Relaxed crystal structures

HfSnO4 (P2/c), relaxed in r2SCANh:
{"group": "P2/c", "cell": {"a": 4.819, "b": 5.722, "c": 5.221, "beta": 88.86}, "sites": [["Hf", "2e", 0, 0.1737, 0.25], ["Sn", "2f", 0.5, 0.6665, 0.25], ["O", "4g", 0.2275, 0.1089, 0.9168], ["O", "4g", 0.2737, 0.3924, 0.4252]]}
